Relaxed structures from a DFT study of a free-standing (100) film of 7 cation layers cut from monoclinic (P21/c) HfO2; bare

They can include metastable forms, forms that only their symmetry keeps from distorting, and reference structures, such as a clean host or a free molecule. Many lattices were held, and may come from another functional. Learned potentials proposed many of the starting structures, and made any amorphous part.

A film (14 Hf and 28 O atoms), relaxed in r2SCAN+rVV10:
42
Lattice="5.1829 0 0 0 5.2489 0 0 0 30.9" pbc="T T F"
O 0.888 1.168 7.015
O 1.663 3.792 7.016
Hf 2.211 0.151 8.033
Hf 0.338 2.775 8.033
O 3.796 1.455 8.783
O 3.936 4.08 8.784
O 1.307 1.604 9.467
O 1.242 4.229 9.467
Hf 4.906 0.249 10.221
Hf 2.826 2.874 10.221
O 4.344 2.025 11.238
O 3.388 4.649 11.239
O 0.783 0.188 11.994
O 1.765 2.813 11.992
Hf 0.205 1.972 13.006
Hf 2.343 4.596 13.007
O 3.815 0.646 13.852
O 3.914 3.268 13.851
O 1.319 0.753 14.396
O 1.229 3.376 14.395
Hf 2.79 2.048 15.243
Hf 4.941 4.674 15.238
O 3.369 3.844 16.245
O 4.361 1.221 16.252
O 1.765 1.982 17.018
O 0.779 4.604 17.008
Hf 0.199 1.145 18.027
Hf 2.351 3.777 18.015
O 3.83 5.07 18.81
O 3.903 2.456 18.852
O 1.199 2.548 19.437
O 1.377 5.172 19.389
Hf 2.819 1.261 20.237
Hf 4.916 3.884 20.218
O 4.621 0.602 20.973
O 3.167 3.233 21.166
O 0.504 3.951 22.155
O 2.596 1.037 22.284
Hf 4.407 0.186 22.96
Hf 1.956 2.85 22.959
O 0.384 1.575 23.682
O 3.195 4.042 23.885

A film (14 Hf and 28 O atoms), relaxed in r2SCAN+rVV10:
42
Lattice="5.1829 0 0 0 5.2489 0 0 0 30.9" pbc="T T F"
O 0.922 1.215 7.007
O 1.695 3.84 7.007
Hf 2.245 0.198 8.026
Hf 0.373 2.822 8.026
O 3.83 1.501 8.776
O 3.97 4.126 8.776
O 1.341 1.652 9.459
O 1.276 4.276 9.459
Hf 4.94 0.296 10.214
Hf 2.86 2.92 10.214
O 4.376 2.069 11.233
O 3.425 4.693 11.233
O 0.82 0.237 11.985
O 1.797 2.862 11.985
Hf 0.24 2.018 13
Hf 2.378 4.644 12.999
O 3.851 0.689 13.844
O 3.95 3.316 13.847
O 1.354 0.8 14.389
O 1.265 3.425 14.39
Hf 2.825 2.097 15.236
Hf 4.975 4.718 15.233
O 4.398 1.264 16.236
O 3.413 3.887 16.252
O 1.805 2.034 17.005
O 0.824 4.651 17.007
Hf 0.237 1.191 18.006
Hf 2.387 3.827 18.026
O 3.95 2.493 18.847
O 3.851 5.138 18.813
O 1.228 2.579 19.404
O 1.366 5.23 19.421
Hf 4.947 3.896 20.192
Hf 2.839 1.321 20.273
O 3.172 3.274 21.1
O 4.444 0.432 21.175
O 2.153 0.762 22.204
O 0.177 3.426 22.241
Hf 3.657 4.621 22.874
Hf 1.061 2.015 23.263
O 4.845 0.687 23.888
O 2.492 3.304 23.893

A film (14 Hf and 28 O atoms), relaxed in r2SCAN+rVV10:
42
Lattice="5.1829 0 0 0 5.2489 0 0 0 30.9" pbc="T T F"
O 1.598 1.847 6.995
O 0.977 4.472 6.996
Hf 2.228 0.316 8.042
Hf 0.348 2.94 8.042
O 3.927 1.567 8.774
O 3.832 4.191 8.775
O 1.338 1.557 9.491
O 1.238 4.182 9.491
Hf 4.921 0.287 10.235
Hf 2.838 2.911 10.235
O 4.351 2.039 11.26
O 3.408 4.663 11.261
O 0.798 0.204 12.008
O 1.777 2.829 12.007
Hf 0.22 1.985 13.025
Hf 2.355 4.609 13.025
O 3.829 0.657 13.872
O 3.928 3.28 13.87
O 1.332 0.764 14.413
O 1.243 3.388 14.413
Hf 2.804 2.058 15.261
Hf 4.954 4.685 15.257
O 4.372 1.228 16.273
O 3.385 3.851 16.266
O 1.776 1.993 17.036
O 0.796 4.615 17.025
Hf 0.213 1.153 18.046
Hf 2.365 3.785 18.035
O 3.844 5.077 18.83
O 3.916 2.463 18.872
O 1.39 5.179 19.408
O 1.212 2.556 19.456
Hf 4.929 3.891 20.238
Hf 2.832 1.268 20.256
O 4.633 0.609 20.993
O 3.179 3.24 21.186
O 0.516 3.958 22.175
O 2.608 1.044 22.305
Hf 4.42 0.193 22.981
Hf 1.968 2.857 22.979
O 0.397 1.582 23.703
O 3.208 4.048 23.905

A film (14 Hf and 28 O atoms), relaxed in r2SCAN+rVV10:
42
Lattice="5.1829 0 0 0 5.2489 0 0 0 30.7" pbc="T T F"
O 0.924 1.198 7.008
O 1.698 3.822 7.008
Hf 2.248 0.181 8.026
Hf 0.375 2.805 8.026
O 3.833 1.483 8.777
O 3.973 4.108 8.777
O 1.344 1.634 9.459
O 1.279 4.259 9.46
Hf 4.944 0.278 10.215
Hf 2.862 2.903 10.215
O 4.379 2.052 11.233
O 3.427 4.676 11.233
O 0.822 0.219 11.987
O 1.8 2.844 11.987
Hf 0.24 2.002 13
Hf 2.384 4.626 13
O 3.854 0.672 13.849
O 3.953 3.297 13.849
O 1.354 0.784 14.39
O 1.27 3.408 14.39
Hf 2.818 2.079 15.239
Hf 4.99 4.703 15.239
O 4.385 1.244 16.245
O 3.423 3.868 16.246
O 1.793 2.027 17.01
O 0.831 4.651 17.011
Hf 0.2 1.195 18.014
Hf 2.425 3.82 18.014
O 3.937 2.474 18.869
O 3.87 5.099 18.869
O 1.261 2.616 19.408
O 1.365 5.241 19.408
Hf 2.736 1.306 20.284
Hf 5.073 3.93 20.285
O 4.419 0.561 21.142
O 3.39 3.186 21.142
O 1.782 1.336 22.14
O 0.842 3.959 22.14
Hf 5.111 0.491 22.954
Hf 2.698 3.115 22.955
O 4.224 2.061 23.692
O 3.583 4.687 23.692
